Relaxed surfaces of Mn2IF3 (C2)

Miller indices refer to the conventional cell with roughly a = 11.1 Å, b = 5.7 Å, c = 6.5 Å, beta = 119.8°. A slab's termination, or an adsorbate's site, needn't be the most stable one. Unless it was free, the lattice is the bulk crystal's, which may come from another functional.

A (111) slab (12 F, 4 I and 8 Mn atoms), relaxed in r2SCAN+U with the first 9 atoms held:
24
Lattice="6.2036 0 0 -0.1688 8.8348 0 0 0 27.2597" pbc="T T F"
Mn 3.189 3.574 12.511
Mn 0.136 1.403 12.558
F 4.528 2.153 12.835
F 1.444 2.823 13.046
I 4.061 6.025 13.322
F 0.376 0.012 13.938
Mn 0.35 8.608 15.91
Mn 3.5 6.437 15.957
F 1.689 7.187 16.234
F 4.549 6.324 8.201
F 1.23 6.361 9.338
Mn 5.792 7.477 9.3
Mn 3.144 5.912 9.605
I 0.723 1.136 9.868
F 4.221 7.364 10.531
F 3.135 4.178 10.593
I 2.248 1.907 16.34
F 4.826 7.822 16.456
F 3.349 4.991 17.405
Mn 1.537 3.782 18.266
F 5.912 2.951 18.463
Mn 4.596 4.344 18.961
I 0.331 6.177 19.299
F 2.938 3.578 19.686
